Relaxed structures: P63/mmc Hf(10-10) on Pna21 MgSiN2(100)

2 cells of Hf(10-10) on 1 of MgSiN2(100), with [0001] along [001]; the film is strained by +1.2% and −1.0% in the plane and −0.2% along its normal. The learned potential PET-MAD placed the film on the substrate, for up to three pairs of terminations. DFT then relaxed up to 6 Å on each side of the interface, with the rest of the substrate held and the rest of the film rigid, and the same atoms of each slab alone.

The interface (Hf20Mg14N28Si14), relaxed in r2SCAN+rVV10:
76
Lattice="4.9739 0 0 0 6.4453 0 0 0 44.8" pbc="T T F"
N 0.395 5.487 7.089
Mg 2.405 5.611 7.136
N 0.695 2.598 7.436
Si 2.312 2.469 7.651
N 3.196 3.856 7.88
Si 4.957 4.114 7.942
Mg 4.969 0.757 7.987
N 2.885 0.973 8.186
N 0.364 4.202 9.709
Si 2.409 0.785 9.916
Mg 2.485 4.057 9.886
N 0.696 0.611 10.002
N 3.193 5.838 10.531
Si 4.924 5.625 10.625
Mg 4.971 2.423 10.689
N 2.866 2.216 10.821
N 0.383 5.444 12.316
Mg 2.485 5.654 12.448
Si 2.422 2.414 12.52
N 0.694 2.606 12.632
N 3.18 3.839 13.146
Mg 4.971 0.792 13.331
Si 4.909 4.031 13.259
N 2.87 1.001 13.462
N 0.383 4.224 14.947
Mg 2.485 4.014 15.079
Si 2.422 0.809 15.15
N 0.694 0.616 15.263
N 3.18 5.829 15.777
Si 4.909 5.637 15.89
Mg 4.971 2.431 15.961
N 2.87 2.221 16.093
N 0.383 5.444 17.577
Mg 2.485 5.654 17.709
Si 2.422 2.414 17.78
N 0.694 2.606 17.893
N 3.18 3.839 18.407
Si 4.909 4.031 18.52
Mg 4.971 0.792 18.591
N 2.87 1.001 18.723
N 0.379 4.226 20.206
Mg 2.476 4.029 20.324
Si 2.423 0.818 20.415
N 0.695 0.62 20.535
N 3.183 5.834 21.043
Si 4.912 5.635 21.158
N 2.86 2.255 21.337
Mg 4.968 2.437 21.251
N 0.4 5.42 22.84
Si 2.425 2.378 23.028
Mg 2.494 5.62 22.974
N 0.708 2.604 23.183
N 3.201 3.799 23.73
N 2.893 0.964 23.904
Si 0 4.046 23.877
Mg 0.101 0.751 23.969
Hf 2.856 3.918 25.811
Hf 2.789 0.66 25.895
Hf 0.327 5.459 26.755
Hf 0.327 2.284 26.861
Hf 2.804 2.299 28.629
Hf 2.808 5.491 28.614
Hf 0.321 0.672 29.503
Hf 0.32 3.883 29.526
Hf 2.812 0.67 31.372
Hf 2.812 3.893 31.372
Hf 0.325 2.282 32.271
Hf 0.325 5.505 32.271
Hf 2.808 2.281 34.11
Hf 2.808 5.503 34.11
Hf 0.323 0.669 35.034
Hf 0.323 3.892 35.034
Hf 2.813 0.665 36.824
Hf 2.813 3.887 36.824
Hf 0.326 2.276 37.704
Hf 0.326 5.499 37.704

The strained slab of P63/mmc Hf(10-10) alone (Hf20), relaxed in r2SCAN+rVV10:
20
Lattice="4.9739 0 0 0 6.4453 0 0 0 25.6" pbc="T T F"
Hf 2.805 0.689 6.913
Hf 2.804 3.914 6.913
Hf 0.318 2.306 7.799
Hf 0.317 5.529 7.799
Hf 2.801 2.293 9.586
Hf 2.802 5.517 9.586
Hf 0.316 0.687 10.515
Hf 0.316 3.91 10.514
Hf 2.805 0.68 12.355
Hf 2.805 3.903 12.355
Hf 0.318 2.292 13.254
Hf 0.318 5.515 13.254
Hf 2.801 2.291 15.093
Hf 2.801 5.513 15.093
Hf 0.316 0.679 16.017
Hf 0.316 3.902 16.017
Hf 2.805 0.675 17.807
Hf 2.805 3.897 17.807
Hf 0.319 2.287 18.687
Hf 0.319 5.509 18.687
